Relaxed structures: amorphous Si66H28N6 at 2.152 g/cm³

A learned potential made each cell by melting and quenching, and DFT then relaxed it at 0 K.

A cell of the glass, at a fixed density (H35N7Si82), relaxed in r2SCAN+rVV10:
124
Lattice="12.3418 0 0 0 12.3418 0 0 0 12.3418" pbc="T T T"
H 8.439 11.187 0.13
Si 11.362 6.987 0.202
N 9.089 2.257 0.284
Si 3.322 7.144 0.318
H 10.004 7.583 0.316
Si 2.381 9.264 0.292
Si 4.372 1.506 0.506
H 8.477 1.557 0.687
N 5.764 10.704 0.686
H 8.285 5.697 0.781
Si 0.696 1.932 0.943
Si 2.399 5.028 0.917
H 7.868 9.079 0.879
Si 5.558 7.217 1.034
Si 4.36 3.8 1.214
Si 9.996 3.329 1.275
Si 6.5 9.313 1.422
H 7.272 0.374 1.543
Si 11.396 10.722 1.478
Si 5.849 12.282 1.467
Si 2.614 1.224 1.951
Si 12.062 6.837 2.382
H 9.087 7.633 2.413
Si 2.275 9.734 2.494
Si 5.146 5.491 2.596
H 9.281 9.92 2.596
Si 11.498 2.12 2.655
Si 0.116 9.041 2.786
H 5.362 12.172 2.866
Si 9.064 4.59 2.977
Si 1.333 5.251 3.011
N 6.713 9.74 3.07
Si 1.719 11.859 3.211
Si 9.927 6.74 3.264
Si 3.606 2.775 3.353
Si 11.673 12.202 3.373
Si 8.268 10.338 3.599
H 8.305 11.826 3.627
Si 6.911 4.593 3.692
H 4.823 1.997 3.772
Si 3.514 8.314 3.826
Si 3.343 5.89 4.016
H 6.559 3.234 4.176
Si 0.231 3.497 4.212
H 9.541 3.806 4.159
Si 5.523 9.406 4.302
H 6.98 1.066 4.606
Si 2.141 2.414 5.095
Si 12.256 9.115 5.12
Si 2.648 0.074 5.248
Si 10.318 7.777 5.341
Si 4.77 11.364 5.514
Si 7.404 5.81 5.567
Si 11.664 11.326 5.638
N 3.379 5.478 5.741
Si 2.18 8.689 5.712
Si 8.677 9.406 5.692
Si 6.733 8.108 5.819
Si 6.214 0.83 5.856
Si 11.028 4.063 5.939
H 10.25 2.786 6.017
H 8.977 0.193 6.4
Si 9.575 5.878 6.403
Si 3.217 3.866 6.48
Si 9.626 11.252 6.738
Si 3.174 6.882 6.773
H 7.166 0.438 6.916
Si 5.131 2.607 6.889
Si 3.69 9.902 6.98
Si 1.126 12.084 6.976
Si 6.699 4.318 7.209
H 0.921 1.15 7.398
Si 5.205 7.833 7.506
H 10.357 8.76 7.451
H 9.193 2.349 7.884
Si 11.636 4.424 8.149
H 6.955 9.95 8.054
H 9.742 11.14 8.213
H 11.508 1.412 8.385
Si 8.377 3.428 8.494
N 3.244 10.049 8.636
Si 2.777 4.305 8.718
Si 9.512 5.385 8.713
Si 6.245 6.069 8.699
Si 2.074 6.506 8.766
Si 10.755 8.455 8.848
H 8.282 0.71 8.854
Si 12.144 6.518 8.898
Si 1.749 10.918 8.935
Si 5.2 1.575 9.038
Si 11.929 2.458 9.346
Si 4.387 8.968 9.413
Si 7.123 10.265 9.501
Si 7.109 0.273 9.639
H 5.711 2.823 9.672
Si 12.158 9.984 9.746
H 10.263 0.327 9.829
H 7.892 2.977 9.823
Si 4.637 5.075 9.956
Si 1.765 2.756 10.068
Si 8.072 6.715 10.099
H 12.084 6.077 10.325
Si 8.924 8.917 10.296
N 5.657 9.711 10.312
Si 3.57 7.062 10.406
H 11.025 2.371 10.521
H 1.229 7.707 10.634
Si 3.513 1.312 10.663
Si 10.967 11.723 10.714
H 10.281 4.511 10.806
H 7.356 0.698 11.05
Si 2.259 11.758 11.032
H 5.121 12.071 11.016
H 6.543 2.94 11.496
Si 0.433 8.6 11.529
Si 4.959 10.705 11.53
N 3.259 10.401 11.614
H 8.744 2.565 11.725
Si 5.799 4.2 11.757
Si 0.929 3.831 11.94
Si 11.12 4.717 12.03
Si 7.191 5.99 12.145
Si 9.649 10.406 12.088
Si 0.281 12.202 12.278

A cell of the glass, at a fixed density (H34N8Si81), relaxed in r2SCAN+rVV10:
123
Lattice="12.3163 0 0 0 12.3163 0 0 0 12.3163" pbc="T T T"
Si 11.781 6.042 0.039
Si 9.953 2.513 0.137
N 7.685 10.933 0.116
H 11.67 9.294 0.229
H 10.56 11.693 0.288
Si 3.948 6.087 0.378
Si 3.483 1.604 0.584
Si 2.325 11.891 0.654
Si 3.706 8.389 0.806
Si 9.533 6.06 0.878
Si 12.258 8.131 0.949
Si 11.12 0.583 0.959
Si 6.139 5.908 1.093
Si 5.721 1.543 1.255
Si 0.619 4.396 1.264
H 9.847 10.001 1.288
Si 8.874 3.917 1.631
Si 8.59 10.713 1.597
H 7.92 1.36 1.724
Si 6.576 3.722 1.801
Si 2.666 5.108 2.09
N 9.353 7.322 2.115
Si 1.819 8.668 2.109
N 6.487 7.211 2.255
Si 8.925 0.61 2.549
Si 10.796 8.045 2.733
Si 5.089 8.243 2.665
N 7.745 9.672 2.703
Si 1.603 10.953 2.661
Si 7.923 7.949 2.858
Si 11.953 12.239 3.077
Si 5.478 0.125 3.152
Si 11.912 3.801 3.247
Si 6.182 10.223 3.335
Si 9.792 2.825 3.406
H 10.519 9.336 3.399
Si 2.036 6.816 3.522
Si 3.566 3.572 3.678
Si 3.331 11.875 3.917
Si 5.903 3.719 4.022
Si 0.464 1.869 4.148
H 9.284 5.266 4.143
N 11.119 7.081 4.314
Si 0.16 5.772 4.437
Si 2.673 1.639 4.576
Si 4.044 7.239 4.58
N 8.23 7.649 4.559
Si 8.287 0.184 4.687
H 0.834 9.177 4.67
H 7.704 11.132 4.802
Si 6.367 1.567 4.879
Si 9.472 6.516 4.896
H 11.426 7.805 4.982
Si 10.54 11.855 5.008
H 3.563 11.218 5.236
Si 5.154 5.42 5.537
H 10.517 10.427 5.456
Si 5.783 9.924 5.639
Si 9.323 3.274 5.652
H 8.073 4.037 5.918
Si 3.158 4.312 5.926
Si 7.622 8.454 5.998
Si 1.435 9.478 6.011
Si 11.994 0.944 6.117
Si 3.72 8.837 6.246
H 10.439 4.038 6.272
H 9.725 6.317 6.326
H 9.224 1.981 6.352
Si 0.964 4.948 6.477
H 8.719 9.294 6.551
Si 3.166 2.154 6.823
H 0.311 3.643 6.781
H 10.974 8.302 6.942
Si 1.062 11.562 6.901
Si 5.396 1.556 6.969
H 9.103 11.424 7.129
N 7.478 7.189 7.178
Si 6.124 11.658 7.163
H 11.502 1.74 7.274
Si 6.218 6.081 7.493
Si 0.035 8.37 7.528
H 6.742 4.488 7.928
H 7.972 7.458 8.033
H 10.49 11.664 8.224
Si 8.16 11.808 8.207
Si 0.838 6.378 8.271
H 9.725 2.456 8.411
Si 2.698 11.638 8.544
Si 6.449 2.925 8.564
H 2.256 6.706 8.613
Si 3.866 8.59 8.58
Si 4.83 10.703 8.703
Si 11.875 11.489 8.694
Si 8.459 1.786 8.806
Si 2.335 1.775 9.027
Si 5.118 6.8 9.421
H 9.436 10.415 9.405
H 8.125 7.828 9.475
N 8.456 10.688 9.523
H 11.504 2.175 9.628
Si 12.287 9.418 9.582
Si 0.212 1.098 9.731
H 11.176 4.487 9.678
Si 2.249 9.728 9.873
Si 0.034 5.283 10.142
Si 1.989 3.985 10.152
Si 6.989 7.892 10.46
H 11.321 8.702 10.455
Si 4.063 1.517 10.61
Si 4.052 5.044 10.602
Si 5.647 3.258 10.741
Si 5.069 11.735 10.732
H 9.693 0.182 10.828
H 7.887 4.96 10.874
Si 8.682 1.276 11.008
Si 8.033 9.934 11.037
H 9.287 9.211 11.414
H 10.962 3.296 11.681
Si 7.738 6.16 11.753
Si 3.518 10.302 11.781
Si 0.681 0.847 11.947
Si 6.891 0.138 11.991
Si 1.693 2.916 12.219

A cell of the glass, at a fixed density (H35N7Si82), relaxed in r2SCAN+rVV10:
124
Lattice="12.3418 0 0 0 12.3418 0 0 0 12.3418" pbc="T T T"
Si 5.36 6.475 0.002
H 0.348 6.886 0.012
Si 8.372 2.891 0.116
Si 0.4 0.061 0.224
N 5.84 0.238 0.219
Si 3.516 9.885 0.226
Si 4.119 2.845 0.432
N 10.409 5.912 0.42
H 4.932 12.191 0.438
H 3.634 1.456 0.658
Si 2.166 4.141 0.685
Si 9.558 7.404 0.709
H 7.883 5.603 0.899
Si 10.089 4.281 1.007
H 6.303 0.543 1.068
Si 2.653 7.987 1.212
H 4.013 10.769 1.313
H 8.432 11.077 1.286
Si 0.529 7.288 1.433
Si 12.323 3.579 1.456
Si 7.669 8.45 1.66
H 7.947 0.554 1.77
Si 8.848 1.711 2.088
Si 10.984 8.348 2.195
H 0.152 2.331 2.252
Si 5.872 7.042 2.268
H 11.073 9.817 2.288
Si 4.986 3.66 2.51
H 0.566 10.811 2.495
Si 0.949 5.311 2.643
Si 0.254 12.265 2.571
Si 8.373 11.113 2.776
H 4.478 10.08 2.881
H 2.878 1.615 3.073
Si 9.213 4.755 3.15
N 8.196 9.353 3.075
H 8.031 2.285 3.214
Si 6.782 5.046 3.16
Si 3.653 7.31 3.203
H 5.98 0.891 3.293
H 4.991 2.464 3.4
Si 10.325 0.021 3.514
Si 3.22 4.981 3.49
Si 10.422 6.742 3.815
Si 1.925 0.909 3.983
Si 6.613 12.095 4.014
H 0.751 10.385 4.104
Si 4.822 10.579 4.231
H 10.659 9.245 4.319
Si 0.192 6.208 4.644
Si 7.954 8.92 4.773
Si 1.978 7.873 4.929
Si 10.35 10.524 5.006
Si 9.792 3.61 5.137
Si 1.343 10.085 5.425
Si 3.089 11.657 5.359
Si 9.742 1.273 5.535
Si 6.336 5.016 5.47
Si 1.251 2.488 5.582
Si 11.973 4.176 5.642
Si 5.745 8.937 5.554
N 8.686 10.284 5.565
Si 2.855 4.169 5.832
Si 9.325 7.271 5.781
Si 7.534 0.595 6.044
Si 8.481 5.107 6.402
Si 5.267 6.851 6.39
Si 2.961 6.971 6.782
Si 11.801 10.513 6.758
Si 4.916 3.708 6.851
N 2.19 5.387 6.936
H 11.883 4.319 7.138
Si 8.011 10.86 7.092
Si 5.829 1.59 7.315
Si 10.745 8.512 7.299
Si 11.018 0.337 7.424
Si 4.365 12.061 7.355
Si 5.812 10.202 7.534
Si 0.723 1.491 7.626
H 1.748 0.517 8.08
H 10.477 5.956 8.171
Si 1.17 5.308 8.365
H 1.087 10.761 8.404
Si 7.611 4.603 8.504
Si 6.135 6.617 8.593
Si 11.648 6.793 8.56
H 3.532 12.083 8.586
Si 9.138 9.464 8.67
Si 2.909 8.203 8.811
H 9.92 2.821 8.864
Si 4.562 4.902 9.065
Si 0.668 3.209 9.196
Si 5.138 8.7 9.217
Si 6.832 2.42 9.285
Si 1.392 9.88 9.564
Si 10.224 0.113 9.698
H 3.842 2.099 9.876
Si 10.817 3.374 9.921
Si 2.715 6.159 9.868
Si 7.939 7.884 9.909
Si 8.653 5.609 10.238
H 5.855 11.684 10.16
H 11.433 0.768 10.291
N 10.26 4.943 10.332
N 11.602 7.284 10.269
H 1.533 2.92 10.386
Si 4.863 3.025 10.478
Si 11.871 8.977 10.649
Si 8.321 1.226 10.661
Si 9.947 10.326 10.667
H 3.023 0.013 10.824
H 10.788 2.558 11.155
Si 11.337 5.901 11.285
Si 2.121 11.272 11.324
Si 6.793 11.85 11.323
H 0.196 5.037 11.38
Si 5.324 8.774 11.529
H 9.594 8.001 11.691
Si 7.527 9.57 11.793
H 0.335 1.439 12
Si 7.242 4.998 12.021
H 0.063 9.046 12.049
Si 3.055 6.135 12.161
H 11.453 11.698 12.281

A cell of the glass, at a fixed density (H34N8Si81), relaxed in r2SCAN+rVV10:
123
Lattice="12.3163 0 0 0 12.3163 0 0 0 12.3163" pbc="T T T"
Si 10.097 6.008 0.035
Si 3.472 9.215 0.272
H 1.999 6.027 0.372
Si 6.97 11.865 0.502
Si 1.099 12.005 0.524
Si 11.481 4.213 0.595
Si 4.294 2.339 0.677
Si 10.505 2.083 0.763
H 4.061 7.998 0.886
Si 8.84 10.47 0.892
Si 7.711 8.417 1.036
H 5.589 1.784 1.154
Si 8.343 2.887 1.387
Si 1.677 10.017 1.528
H 4.984 6.102 1.567
Si 0.251 8.231 1.567
Si 1.714 6.427 1.793
H 6.676 0.074 1.864
Si 0.122 1.292 1.909
Si 9.202 6.911 1.935
H 4.145 0 1.975
H 7.453 1.923 2.05
H 8.657 3.934 2.404
Si 3.876 5.722 2.485
Si 3.59 3.385 2.64
Si 0.163 4.914 2.603
H 8.944 0.402 2.763
H 8.548 5.95 2.864
Si 10.763 8.207 3.018
Si 9.939 10.365 2.999
Si 1.311 3.006 3.063
Si 6.706 8.584 3.051
Si 4.166 11.741 3.336
H 3.666 8.754 3.403
Si 2.058 10.827 3.635
H 11.597 5.456 3.668
Si 4.825 9.624 3.737
H 4.484 6.417 3.842
Si 0.563 0.182 3.878
H 6.566 5.361 3.968
Si 8.476 0.598 4.146
H 2.143 7.608 4.08
H 7.704 1.847 4.261
Si 6.137 6.745 4.299
Si 8.086 10.012 4.34
N 4.936 0.558 4.399
Si 4.119 2.079 4.546
N 7.428 11.614 4.602
Si 10.974 11.643 4.719
H 9.276 3.629 4.81
H 2.019 9.877 4.779
Si 1.869 1.74 4.972
H 9.976 5.844 4.96
Si 10.275 7.293 5.07
N 9.871 0.624 5.153
H 11.715 2.45 5.297
H 2.011 4.192 5.491
Si 1.964 7.427 5.548
Si 6.136 12.307 5.495
H 4.787 2.856 5.63
N 9.309 3.282 5.766
H 4.128 5.236 5.851
Si 10.454 2.026 5.956
H 7.205 4.78 5.997
Si 8.597 8.575 6.1
Si 4.994 9.649 6.089
H 6.606 1.182 6.242
Si 2.679 5.316 6.216
Si 12.156 8.012 6.167
Si 6.384 7.792 6.385
Si 11.641 10.276 6.484
H 11.548 5.007 6.681
N 5.572 11.194 6.674
Si 8.258 4.14 6.812
Si 3.003 8.927 7.019
Si 1.957 0.787 7.087
H 0.581 3.426 7.334
Si 1.453 10.775 7.398
N 10.889 1.732 7.614
H 7.591 3.201 7.745
N 9.129 5.35 7.679
Si 9.929 9.398 7.844
Si 10.833 5.543 7.869
Si 0.262 2.139 8
H 5.476 4.062 8.242
Si 5.592 11.904 8.286
Si 3.9 1.316 8.376
Si 11.472 7.721 8.353
Si 2.676 5.217 8.532
Si 6.054 7.039 8.503
Si 8.324 6.448 8.814
Si 3.659 7.392 8.799
Si 9.742 1.514 8.911
Si 4.319 3.558 9.044
Si 7.845 0.09 9.093
H 9.221 2.964 9.163
N 11.444 4.693 9.283
Si 8.713 10.236 9.599
Si 6.769 8.911 9.732
Si 1.504 10.835 9.721
Si 0.723 5.328 9.83
Si 4.9 10.309 9.814
Si 2.557 0.573 10.115
Si 0.572 7.614 10.199
Si 0.741 2.02 10.26
Si 10.324 3.988 10.383
Si 2.666 8.852 10.382
H 5.615 1.203 10.711
Si 10.964 1.198 10.908
Si 8.305 5.476 10.943
Si 7.084 1.165 11.054
Si 11.965 11.408 11.059
Si 4.961 3.829 11.34
Si 10.205 9.937 11.427
Si 6.841 7.385 11.484
Si 1.048 3.89 11.571
Si 7.284 3.491 11.696
H 4.457 5.187 11.698
H 5.454 6.933 11.769
Si 11.344 7.919 11.867
Si 4.909 10.992 12.028
Si 3.286 0.38 12.241
H 2.367 3.876 12.246

A cell of the glass, at a fixed density (H35N7Si82), relaxed in r2SCAN+rVV10:
124
Lattice="12.3418 0 0 0 12.3418 0 0 0 12.3418" pbc="T T T"
Si 6.835 7.739 0.014
Si 5.773 0.747 0.062
Si 0.108 5.592 0.474
Si 10.396 0.035 0.588
Si 3.493 3.372 0.714
Si 3.897 11.99 0.772
Si 8.838 7.095 0.884
Si 10.177 5.182 1.007
Si 0.73 1.894 1.2
Si 3.988 6.566 1.288
Si 9.289 1.905 1.403
Si 11.598 9.111 1.449
Si 1.532 8.809 1.478
Si 2.883 1.405 1.846
Si 7.056 1.329 1.858
Si 5.498 8.305 1.919
Si 1.726 6.552 1.977
H 1.91 11.723 2.058
H 12.026 2.125 2.207
H 6.864 5.868 2.331
Si 5.024 10.586 2.324
Si 10.592 10.954 2.423
Si 4.425 4.579 2.454
N 9.878 2.532 2.931
Si 9.009 7.97 2.979
Si 1.716 10.548 2.956
Si 9.907 4.261 3.112
Si 5.85 2.75 3.306
Si 11.247 7.816 3.344
Si 6.891 11.832 3.284
H 11.928 6.495 3.399
Si 8.552 10.202 3.484
Si 2.716 5.418 3.825
Si 7.222 5.725 3.752
Si 3.775 1.749 3.912
H 11.069 4.55 4.004
N 8.457 4.596 3.987
H 3.508 8.395 4.038
Si 6.65 8.665 4.006
Si 3.582 9.88 4.015
Si 12.214 11.089 4.132
H 3.457 6.641 4.286
N 7.863 7.27 4.293
Si 10.342 1.812 4.428
H 9.906 0.396 4.47
H 2.915 2.818 4.498
N 12.043 1.864 4.641
H 6.088 5.42 4.655
N 6.891 2.506 4.753
H 0.121 2.765 4.869
Si 11.599 9.178 5.219
Si 6.66 0.85 5.316
Si 8.153 3.53 5.334
Si 0.355 0.522 5.524
H 10.05 6.484 5.457
H 1.953 7.791 5.541
H 1.836 0.591 5.648
Si 9.366 9.644 5.641
H 0.107 6.235 5.748
Si 4.427 0.531 5.755
N 9.568 2.655 5.768
Si 8.914 7.374 5.827
Si 2.655 4.573 6.017
H 4.122 4.279 6.065
H 4.659 6.527 6.054
Si 4.144 10.624 6.076
Si 0.625 7.566 6.163
Si 6.003 9.245 6.185
H 7.868 4.448 6.452
N 1.746 3.26 6.676
H 2.252 2.387 6.777
H 3.947 1.318 6.931
H 11.588 3.813 6.926
H 2.373 5.742 6.881
H 1.286 10.135 7.114
Si 10.566 2.783 7.246
Si 5.234 7.304 7.184
Si 7.816 10.294 7.24
Si 7.19 0.163 7.5
H 1.273 3.472 7.547
Si 11.62 0.731 7.581
H 0.734 7.578 7.639
H 11.582 9.66 7.702
Si 2.644 10.07 7.732
Si 5.973 3.613 7.761
H 10.606 12.023 7.873
H 11.518 5.81 8.092
Si 8.519 6.831 8.125
Si 6.454 5.82 8.516
Si 3.516 8.057 8.465
H 2.349 0.601 8.607
H 0.171 0.918 8.745
Si 5.357 0.291 9.038
H 1.654 5.251 9.048
Si 10.466 5.853 9.149
Si 8.085 8.936 9.08
Si 11.93 9.805 9.136
H 3.172 2.595 9.217
Si 3.085 11.807 9.231
H 0.256 11.118 9.34
Si 8.273 1.009 9.421
Si 4.661 2.566 9.366
Si 7.52 3.22 9.435
Si 9.794 3.621 9.415
Si 2.331 6.455 9.605
Si 0.866 8.158 10.205
Si 9.876 9.825 10.261
Si 4.271 8.639 10.602
H 12.216 1.18 10.684
H 1.239 3.357 10.771
Si 6.22 6.033 10.84
Si 6.495 9.389 10.75
Si 6.721 11.737 10.836
Si 11.561 6.846 11.036
Si 9.142 11.898 10.978
Si 3.996 6.393 11.297
Si 2.246 11.564 11.447
Si 5.191 2.808 11.613
Si 7.126 4.033 11.588
Si 2.278 9.291 11.67
Si 0.177 0.374 11.9
Si 9.371 3.483 11.951
Si 10.279 8.431 12.059
Si 1.317 3.71 12.219

A cell of the glass, at a fixed density (H35N7Si82), relaxed in r2SCAN+rVV10:
124
Lattice="12.3418 0 0 0 12.3418 0 0 0 12.3418" pbc="T T T"
Si 5.318 3.07 0.239
Si 8.171 0.396 0.251
H 10.426 6.818 0.317
N 11.34 7.242 0.442
Si 1.376 3.297 0.532
Si 5.898 0.825 0.562
Si 0.428 10.259 0.626
H 8.537 3.5 0.945
Si 0.725 1.182 1.129
Si 6.889 6.581 1.417
H 1.334 6.879 1.449
Si 2.628 9.939 1.436
Si 3.48 7.738 1.476
H 8.793 8.103 1.462
Si 5.694 8.586 1.663
Si 8.95 9.568 1.705
Si 12.243 6.765 1.845
H 1.796 0.441 1.864
Si 5.807 4.581 1.912
H 11.957 5.35 2.184
Si 9.211 0.552 2.341
Si 7.988 3.825 2.308
Si 11.216 10.002 2.296
H 10.04 6.324 2.375
Si 11.264 1.667 2.494
H 11.021 3.146 2.479
Si 5.638 12.111 2.617
H 3.102 2.852 2.791
Si 1.879 3.72 2.771
Si 8.663 5.96 2.781
Si 7.047 10.194 2.961
Si 3.713 10.909 3.26
H 0.864 2.977 3.574
Si 11.951 8.278 3.687
Si 8.298 2.102 3.776
H 1.951 6.849 3.798
Si 10.327 11.43 3.798
Si 4.823 5.139 3.9
Si 2.547 5.518 4.071
H 2.813 1.401 4.232
Si 6.155 1.36 4.298
H 11.578 5.077 4.385
Si 4.344 8.87 4.364
Si 11.463 0.86 4.673
N 7.151 10.13 4.687
Si 5.841 7.05 4.842
Si 8.214 6.953 4.81
Si 2.852 0.058 4.863
Si 10.043 8.486 4.971
N 9.851 10.255 5.001
Si 4.977 3.173 5.135
Si 9.954 2.451 5.436
Si 10.967 4.555 5.639
Si 0.723 9.394 5.57
Si 0.731 11.802 5.55
Si 5.697 10.101 5.74
Si 8.39 10.556 5.795
Si 6.236 0.039 6.175
Si 2.926 8.833 6.19
H 10.504 8.101 6.335
Si 2.266 5.069 6.357
N 7.93 12.1 6.416
Si 9.167 5.686 6.56
Si 3.727 0.15 7.045
N 9.115 2.284 6.969
Si 3.557 3.179 6.957
Si 6.038 4.194 6.973
Si 5.474 6.451 7.069
N 8.336 9.454 7.096
Si 0.183 4.888 7.352
Si 3.227 6.89 7.444
H 10.213 12.245 7.353
Si 8.948 0.635 7.483
N 5.35 0.742 7.492
Si 8.296 3.728 7.559
H 9.704 6.562 7.636
Si 6.76 9.069 7.641
H 9.148 9.133 7.609
Si 0.623 0.013 7.798
Si 12.27 8.997 7.778
Si 3.496 10.341 7.95
H 10.946 9.634 7.987
Si 2.168 1.663 8.193
H 11.674 0.514 8.315
Si 0.049 6.828 8.682
Si 6.97 7.081 8.698
H 6.53 10.259 8.763
H 8.459 0.573 8.873
Si 1.4 10.493 8.918
Si 4.894 3.769 8.984
Si 0.987 3.546 9.098
Si 5.431 0.607 9.246
H 11.259 6.622 9.629
Si 2.258 6.851 9.601
Si 5.184 10.641 9.627
H 9.287 8.594 9.717
H 6.68 1.19 9.802
Si 8.611 3.532 9.848
Si 2.936 4.644 9.834
H 10.451 10.714 9.81
H 9.296 2.229 9.982
Si 3.368 1.248 10.141
H 9.543 4.591 10.299
H 12.094 0.222 10.435
Si 5.679 7.563 10.549
Si 9.895 9.607 10.634
H 0.325 8.186 10.671
Si 6.532 3.936 10.781
Si 2.2 11.632 10.833
H 8.523 6.456 11.079
Si 12.145 3.679 11.194
H 11.572 5.046 11.207
H 11.05 2.689 11.379
Si 3.502 7.826 11.351
Si 7.141 6.104 11.532
H 8.804 1.32 11.625
Si 3.247 3.12 11.578
Si 6.074 9.566 11.673
Si 3.732 10.137 11.698
H 5.116 0.105 11.846
Si 11.736 8.592 11.756
Si 12.148 12.183 11.877
Si 8.233 10.481 12.024
H 10.652 12.138 12.193
